Relaxed structures: amorphous In72Ga21Ge7 oxide

A learned potential made each cell by melting and quenching, and DFT then relaxed it at 0 K.

A cell of the glass, with its volume free (Ga8Ge3In28O60), relaxed in r2SCAN+rVV10:
99
Lattice="10.9522 0 0 0 10.9522 0 0 0 10.9522" pbc="T T T"
O 0.544 2.977 0.002
In 6.143 6.951 0.009
O 1.76 8.238 0.24
O 9.129 0.189 0.317
O 8.596 3.615 0.261
O 3.881 0.041 0.429
In 7.533 1.827 0.543
O 10.341 5.898 0.683
Ge 4.337 3.99 0.844
Ga 10.28 4.091 0.827
O 4.471 5.754 0.88
O 9.901 8.48 0.859
Ga 8.289 9.581 0.973
O 5.135 8.376 1.248
O 6.775 0.002 1.329
O 5.95 3.325 1.311
In 3.228 7.361 1.643
In 0.798 9.626 1.63
O 7.471 6.621 1.654
Ga 9.267 6.946 1.841
In 1.447 2.562 2.035
O 3.282 3.536 2.216
O 1.85 0.606 2.442
In 3.891 10.785 2.486
O 10.738 3.796 2.558
O 7.965 9.146 2.741
O 2.123 5.951 2.779
O 2.6 9.071 2.818
O 7.946 2.074 2.912
In 6.234 7.924 3.032
Ga 6.492 3.276 3.087
O 10.536 9.943 3.231
In 7.012 0.144 3.412
O 5.137 1.263 3.39
O 10.048 7.056 3.491
O 4.388 7.063 3.628
In 3.783 5.104 3.95
O 7.67 4.527 3.975
O 5.323 9.676 4.02
In 9.503 3.179 4.175
In 0.712 6.008 4.23
O 5.188 3.626 4.337
In 0.846 0.1 4.389
O 0.48 2.127 4.353
In 9.247 8.697 4.555
O 7.411 7.351 4.729
In 3.377 8.577 4.818
Ga 4.726 1.978 5.1
O 8 10.361 5.09
Ge 7.04 5.708 5.191
O 10.487 4.698 5.386
O 2.351 4.799 5.415
O 2.555 10.468 5.363
O 1.681 7.43 5.688
O 5.374 5.75 5.763
O 10.59 10.057 5.899
O 9.02 2.154 5.984
In 1.337 3.055 6.011
O 6.163 1.285 6.057
O 3.217 2.003 6.075
In 6.164 10.119 6.163
O 9.512 7.619 6.646
O 4.523 8.966 6.557
O 7.771 5.071 6.697
In 9.135 0.238 6.79
Ga 2.54 0.371 7.08
In 7.482 2.882 7.069
In 0.461 8.588 7.124
In 2.168 5.865 7.242
In 9.886 5.527 7.294
O 1.018 1.492 7.398
O 7.581 10.089 7.718
O 5.658 3.362 7.79
O 0.831 4.269 7.756
In 5.696 5.411 7.86
O 1.905 9.717 8.006
Ga 4.596 8.054 8.103
O 3.841 6.355 8.228
O 6.332 7.388 8.249
O 0.699 6.859 8.343
In 8.211 8.227 8.422
O 3.716 0.482 8.529
O 9.089 3.714 8.479
O 9.733 0.979 8.749
In 0.097 2.663 8.909
In 4.738 2.1 9.126
O 10.103 9.152 9.104
O 9.096 6.385 9.231
O 4.387 8.827 9.701
O 6.436 1.168 9.842
Ga 8.257 4.787 9.792
O 6.484 5.187 9.865
In 2.653 10.031 9.921
Ge 10.199 10.728 9.926
In 10.948 7.354 10.234
O 3.711 3.392 10.308
O 7.346 8.786 10.474
In 5.686 10.212 10.599
O 0.814 10.831 10.714

A cell of the glass, with its volume free (Ga8Ge3In28O60), relaxed in r2SCAN+rVV10:
99
Lattice="10.7551 0 0 0 10.7551 0 0 0 10.7551" pbc="T T T"
In 4.522 1.905 0.131
Ge 2.924 4.677 0.078
O 2.576 1.113 0.237
Ga 6.487 9.521 0.185
Ga 7.049 4.449 0.393
O 2.442 8.929 0.455
O 5.511 5.478 0.649
O 7.804 0.259 0.716
O 6.436 2.648 0.836
O 5.34 8.146 0.936
Ga 1.234 7.537 0.96
O 5.225 0.037 1.082
O 3.494 3.427 1.277
In 10.258 4.191 1.253
O 2.576 6.005 1.254
In 8.884 7.09 1.251
In 9.825 10.744 1.265
O 10.439 8.675 1.473
O 10.709 6.141 1.807
O 8.253 4.469 1.901
In 3.805 9.332 1.974
In 2.055 2.031 2.127
In 6.59 1.082 2.389
O 0.102 1.362 2.457
In 5.532 6.542 2.504
O 1.027 3.906 2.721
O 7.514 7.248 2.769
O 2.915 0.21 2.933
O 1.843 7.737 2.908
Ga 1.746 5.791 3.004
O 9.22 10.093 3.226
O 4.502 8.052 3.477
In 0.253 8.805 3.568
O 8.044 1.962 3.747
In 7.779 4.044 3.817
O 5.352 1.971 3.937
O 6.375 10.21 3.908
O 3.328 5.308 3.997
O 6.051 5.118 4.142
In 7.89 8.751 4.142
In 9.892 0.962 4.336
O 2.46 2.386 4.52
In 4.369 3.622 4.512
Ga 2.508 0.521 4.683
In 0.757 3.687 4.851
O 9.446 4.532 4.942
O 0.96 5.765 4.873
O 9.68 7.972 4.878
O 0.864 10.347 4.949
In 4.948 8.969 5.235
In 6.657 1.005 5.37
O 6.849 7.933 5.788
O 8.592 0.146 5.896
O 10.482 2.223 5.876
O 3.315 10.155 5.907
In 2.783 6.027 5.982
In 9.878 6.421 6.125
In 6.015 6.049 6.231
O 4.253 7.357 6.446
O 6.956 2.717 6.461
O 4.631 4.495 6.491
O 5.902 10.272 6.7
In 8.905 3.427 6.751
O 7.945 5.336 6.844
In 1.606 9.282 6.845
O 1.185 7.206 7.053
O 3.831 1.944 7.201
O 1.955 4.375 7.189
Ge 9.29 0.261 7.49
O 10.576 9.866 7.64
In 7.038 8.651 7.809
In 5.552 3.234 7.949
Ge 2.615 2.933 8.01
O 8.963 7.411 7.987
In 4.459 10.75 8.08
O 10.106 4.546 8.24
O 9.192 1.875 8.268
O 1.256 1.986 8.507
O 6.313 6.634 8.451
O 2.613 9.987 8.559
O 8.167 10.26 8.632
Ga 8.069 5.794 8.696
In 1.086 5.864 8.743
O 5.71 1.403 9.158
Ga 10.662 2.976 9.24
O 7.119 3.87 9.236
O 5.533 9.192 9.269
O 3.702 3.45 9.396
In 9.787 8.78 9.421
O 3.18 5.965 9.514
In 7.728 1.775 9.948
In 4.89 7.092 9.935
O 0.417 7.327 10.003
Ga 1.847 10.386 10.192
O 0.005 10.528 10.193
O 1.168 4.262 10.332
O 8.477 5.642 10.49
O 8.024 8.447 10.622
O 9.634 2.635 10.742

A cell of the glass, with its volume free (Ga9Ge2In29O61), relaxed in r2SCAN+rVV10:
101
Lattice="10.9307 0 0 0 10.9307 0 0 0 10.9307" pbc="T T T"
In 5.438 2.272 0.119
O 3.545 3.633 0.139
Ga 6.066 10.07 0.064
O 6.905 0.736 0.323
O 9.743 10.4 0.414
O 10.445 7.161 0.548
O 9.321 2.079 0.761
O 10.586 4.527 0.817
O 8.185 5.592 0.916
O 1.895 9.38 0.853
In 8.918 8.484 0.989
O 1.614 1.881 1.182
O 6.47 3.58 1.431
Ga 6.334 5.457 1.366
In 3.137 0.053 1.474
O 4.939 9.902 1.485
Ge 9.895 5.859 1.921
In 8.475 0.516 1.956
In 10.837 2.748 2.136
In 2.94 3.261 2.145
O 4.347 1.741 2.235
O 7.809 9.501 2.521
In 1.657 8.211 2.595
O 0.612 6.289 2.701
O 8.864 7.08 2.729
In 5.825 8.593 2.723
O 5.933 6.534 2.827
O 3.686 7.683 2.773
O 4.294 4.571 2.96
O 10.17 1.221 3.394
O 7.489 1.601 3.413
In 5.768 2.809 3.37
O 9.941 4.392 3.392
O 2.498 10.218 3.399
O 10.869 9.033 3.459
O 1.45 3.386 3.621
Ge 4.111 6.206 3.647
O 7.029 4.23 4.191
Ga 0.857 5.178 4.155
In 9.103 8.252 4.373
In 0.511 10.8 4.354
O 2.491 6.119 4.482
O 5.693 9.562 4.569
In 8.785 3.228 4.796
In 3.842 10.76 4.923
In 7.041 0.355 5.034
O 5.195 1.479 5.112
O 4.863 6.329 5.331
O 8.581 9.975 5.349
O 2.087 0.965 5.383
Ga 1.664 2.829 5.5
Ga 6.516 5.36 5.488
O 3.351 3.604 5.706
O 7.427 6.923 5.825
O 0.934 4.686 5.964
O 8.165 1.762 6.116
O 9.977 7.405 6.062
In 5.742 8.313 6.325
O 0.233 10.011 6.399
In 2.983 5.499 6.521
O 0.258 2.238 6.635
O 8.974 4.508 6.552
O 4.181 9.775 6.751
O 6.237 4.14 6.896
In 4.626 2.701 6.972
Ga 8.876 6.308 7.129
In 0.553 7.982 7.331
O 2.433 7.266 7.353
In 9.097 9.975 7.382
In 1.243 0.532 7.469
O 7.199 9.144 7.645
In 10.709 3.973 7.717
O 2.914 1.686 8.039
In 7.648 2.298 8.026
O 5.729 1.389 8.087
O 5.258 7.211 8.159
O 10.563 6.087 8.278
O 3.982 4.682 8.371
In 4.206 0.028 8.535
O 8.61 0.517 8.728
In 6.076 5.221 8.703
O 7.798 6.442 8.692
O 10.314 8.907 8.803
O 2.208 9.762 8.792
In 3.46 8.055 9.001
Ga 6.787 8.046 9.056
O 9.382 3.018 9.171
O 1.256 4.048 9.293
O 0.538 0.888 9.54
O 5.079 9.376 9.581
O 6.712 3.411 9.665
In 2.146 2.304 10.004
Ga 9.679 1.152 10.058
Ga 3.634 5.211 10.147
In 0.485 5.826 10.162
O 2.477 6.636 10.287
In 0.601 9.744 10.272
O 3.843 0.933 10.519
O 5.351 5.839 10.713
O 7.175 8.54 10.806
In 8.431 3.814 10.884

A cell of the glass, with its volume free (Ga8Ge3In28O60), relaxed in r2SCAN+rVV10:
99
Lattice="10.8164 0 0 0 10.8164 0 0 0 10.8164" pbc="T T T"
Ge 10.002 5.694 0
In 6.962 8.097 0.065
O 0.358 0.906 0.268
O 1.892 3.41 0.259
Ga 6.437 1.947 0.429
O 8.411 9.64 0.488
O 0.81 6.063 0.619
O 8.852 6.902 0.596
O 9.79 4.114 0.754
O 3.26 7.772 1.022
O 8.172 1.485 1.076
O 6.212 6.26 1.322
In 10.019 8.577 1.342
In 4.202 10.059 1.287
O 6.937 3.705 1.536
O 3.959 3.985 1.536
O 1.973 10.013 1.508
O 5.27 1.135 1.621
In 4.173 6.054 1.673
O 6.062 9.1 1.717
In 0.896 4.187 1.832
In 0.75 0.629 2.413
In 8.732 3.116 2.442
In 7.723 10.71 2.445
O 10.706 2.506 2.836
O 9.781 10.243 2.752
Ga 6.815 5.407 2.918
In 2.078 8.305 2.874
In 4.452 2.594 3.057
O 0.022 7.701 3.064
O 2.418 1.754 3.239
O 8.56 5.067 3.387
O 2.977 6.402 3.37
O 3.951 9.357 3.41
Ga 5.667 8.617 3.512
O 7.853 1.711 3.758
O 5.591 4.265 3.822
O 0.826 4.83 3.811
O 5.995 6.873 3.948
O 1.352 9.972 4.096
O 6.785 9.921 4.183
O 4.626 1.4 4.706
In 1.129 2.792 4.664
In 9.883 6.09 4.671
In 10.269 9.312 4.697
Ge 2.262 5.652 4.842
In 3.026 0.079 4.898
O 8.759 7.907 5.034
O 2.886 3.984 5.173
Ga 8.803 1.902 5.329
In 5.265 5.43 5.463
O 1.002 6.723 5.494
O 9.669 0.307 5.599
In 6.189 0.542 5.656
O 10.156 3.075 5.68
O 3.509 6.415 6.047
O 1.856 1.433 6.143
Ga 7.528 8.145 6.37
O 7.419 1.975 6.525
O 9.087 5.432 6.543
O 3.535 9.597 6.462
O 0.384 9.177 6.718
O 6.439 6.608 6.792
In 2.225 7.991 6.854
O 6.771 9.765 6.899
In 3.245 2.843 7.11
In 0.111 0.465 7.215
O 4.932 4.269 7.32
O 4.875 1.189 7.438
In 10.212 4.047 7.605
O 1.428 3.74 7.867
Ga 7.992 5.953 8.01
O 8.393 7.824 8.027
In 6.288 2.687 8.134
In 4.804 6.237 8.319
O 1.128 7.031 8.368
In 4.282 10.089 8.378
In 10.323 8.321 8.466
O 10.091 2.131 8.627
O 3.656 7.912 8.636
Ga 7.396 10.242 8.604
O 9.265 10.287 8.63
O 1.493 0.247 8.719
O 7.651 4.197 8.715
O 9.754 5.657 9.106
O 3.351 2.495 9.258
O 7.132 1.183 9.496
In 1.232 2.286 9.46
O 6.578 6.505 9.483
O 6.036 9.426 9.516
O 3.74 5.437 10.115
In 2.196 7.144 10.112
In 9.251 0.872 10.213
O 5.496 3.265 10.217
O 3.442 10.388 10.242
O 0.475 8.737 10.414
Ga 1.56 10.314 10.447
Ge 3.649 3.674 10.55
In 6.931 4.82 10.63

A cell of the glass, with its volume free (Ga8Ge3In28O60), relaxed in r2SCAN+rVV10:
99
Lattice="10.9573 0 0 0 10.9573 0 0 0 10.9573" pbc="T T T"
In 3.193 0.363 0.154
In 5.019 3.088 0.232
Ga 0.267 2.242 0.297
In 8.452 6.392 0.292
In 10.301 9.08 0.466
O 6.261 10.136 0.55
O 2.467 6.88 0.725
In 2.664 4.782 0.848
O 6.793 2.266 0.913
O 3.284 2.282 1.228
O 9.875 2.621 1.436
O 10.1 7.166 1.454
O 4.563 4.559 1.701
O 8.157 8.785 1.782
O 7.67 5.174 1.876
O 5 7.916 1.875
O 0.886 9.267 1.878
O 3.453 10.617 2.086
In 5.802 6.069 2.161
Ge 6.985 10.006 2.228
In 1.226 7.201 2.365
Ga 6.947 2.091 2.719
O 1.612 5.08 2.689
O 7.792 0.465 2.852
Ga 4.063 9.125 2.928
O 0.927 1.181 3.085
Ga 9.261 7.922 3.128
In 3.139 1.55 3.151
Ga 0.597 10.34 3.331
In 10.032 2.166 3.454
O 5.754 9.809 3.552
O 5.354 2.017 3.704
O 8.142 3.076 3.725
Ga 7.912 4.922 3.696
O 2.852 7.984 3.708
O 7.735 7.024 3.757
O 9.802 9.642 3.799
O 10.785 7.1 3.989
Ge 1.775 4.511 4.331
O 5.985 5.154 4.339
O 3.041 3.324 4.491
O 0.195 3.743 4.75
O 3.489 0.328 4.82
O 1.151 10.056 5.118
In 5.565 0.345 5.158
In 5.043 3.527 5.318
O 9.914 1.159 5.411
O 8.602 5.219 5.419
O 1.775 5.826 5.518
In 1.884 8.007 5.515
In 6.838 6.71 5.61
In 10.545 5.995 5.741
In 10.062 9.807 5.842
O 7.379 10.521 6.008
O 6.44 2.106 6.229
O 5.669 8.33 6.333
Ga 2.55 10.901 6.366
In 0.17 2.481 6.529
O 0.058 7.971 6.572
O 8.418 8.025 6.699
In 8.3 1.264 6.932
Ge 7.122 9.118 7.025
O 2.627 9.127 7.081
O 4.555 0.157 7.186
O 9.165 3.088 7.317
O 4.296 3.471 7.288
Ga 8.297 4.672 7.252
O 6.654 5.485 7.346
O 1.435 0.995 7.456
O 1.134 3.851 7.692
O 9.769 5.717 7.689
O 9.52 10.523 7.741
In 4.419 9.178 8.027
In 5.529 1.919 8.184
In 10.19 7.718 8.472
In 2.745 3.177 8.735
O 6.508 9.304 8.679
O 7.409 1.152 8.945
O 4.257 7.274 9.029
In 0.056 0.225 9.102
In 5.458 5.463 9.079
In 10.833 4.548 9.236
O 0.724 6.462 9.326
O 6.357 3.559 9.508
O 10.216 2.292 9.611
O 0.567 9.127 9.594
O 4.034 1.713 9.667
In 2.226 7.758 9.817
O 3.786 4.543 9.967
O 8.832 8.16 10.005
In 7.792 10.305 9.993
O 8.95 4.745 10.114
O 3.639 9.519 10.088
In 8.259 2.765 10.421
O 1.293 3.709 10.645
O 1.234 0.766 10.736
O 6.348 6.535 10.783
In 5.245 8.31 10.823
O 9.544 10.886 10.794

A cell of the glass, with its volume free (Ga8Ge3In28O60), relaxed in r2SCAN+rVV10:
99
Lattice="10.8176 0 0 0 10.8176 0 0 0 10.8176" pbc="T T T"
In 4.98 5.446 0.441
Ga 2.724 7.878 0.513
In 1.215 0.459 0.684
In 6.324 1.732 0.746
O 4.542 7.509 0.66
Ge 9.076 3.846 0.781
O 8.437 5.43 1.043
In 1.424 4.131 1.065
O 0.333 5.925 1.161
In 8.709 9.519 1.285
O 2.021 2.24 1.445
Ga 5.874 8.552 1.381
O 3.156 5.176 1.581
O 8.041 2.632 1.764
O 10.141 0.372 2.044
O 5.041 10.007 2.133
O 2.31 7.743 2.298
O 7.405 8.16 2.347
O 5.147 1.97 2.497
O 10.225 3.613 2.46
O 5.737 5.297 2.466
O 1.893 10.661 2.581
O 7.71 0.16 2.774
Ge 8.919 1.448 2.785
In 7.66 6.161 2.836
In 0.646 6.725 3.023
In 2.978 1.681 3.144
O 10.159 8.354 3.085
In 3.309 9.308 3.307
In 3.824 5.968 3.442
In 5.887 0.291 3.792
In 5.609 3.577 3.809
O 9.695 5.887 3.84
O 4.687 7.83 3.823
In 0.21 10.159 3.856
Ge 9.514 4.027 4.056
O 3.275 3.454 4.178
O 7.734 4.372 4.255
O 9.215 2.123 4.389
O 3.824 0.277 4.52
O 1.982 6.05 4.59
Ga 9.325 7.73 4.833
O 0.864 1.047 4.942
O 7.527 7.143 4.911
O 1.813 9.145 4.944
O 6.277 2.018 5.013
O 5.04 5.154 5.168
O 9.438 9.569 5.152
O 10.645 3.934 5.474
In 5.639 8.15 5.59
In 2.073 4.175 5.69
O 6.329 10.099 5.661
In 6.859 5.424 6.038
In 2.346 0.143 6.134
Ga 10.679 2.06 6.213
O 10.38 7.086 6.278
In 1.693 7.567 6.321
In 8.233 10.373 6.527
O 3.775 7.677 6.705
In 5.582 1.552 6.825
O 1.7 2.465 6.937
O 9.911 0.637 7.268
O 1.521 5.516 7.349
O 3.888 0.611 7.436
In 10.055 5.224 7.379
O 6.414 7.178 7.376
O 7.947 4.759 7.583
O 1.584 9.521 7.751
O 7.22 0.838 7.926
O 10.08 3.116 7.894
O 5.427 3.283 8.026
Ga 4.758 7.307 8.246
O 8.52 9.163 8.291
In 10.558 9.72 8.744
O 4.942 9 8.932
In 0.928 2.512 8.994
Ga 2.353 5.598 8.991
In 8.879 1.642 9.088
Ga 6.758 4.189 9.07
O 4.118 5.874 9.147
O 9.742 6.384 9.135
In 7.838 7.286 9.132
In 3.312 10.254 9.108
In 6.598 10.217 9.408
In 4.04 2.549 9.496
O 2.42 1.265 9.709
O 10.673 0.711 9.849
O 2.288 3.943 9.781
O 6.563 5.849 9.842
O 1.705 7.045 9.954
O 5.106 0.754 10.102
O 8.02 3.246 10.091
Ga 10.71 6.978 10.574
O 7.91 0.458 10.736
O 10.562 3.418 10.723
O 5.429 3.491 10.709
O 7.121 8.651 10.701
O 10.174 8.748 10.718
O 2.309 9.581 10.784
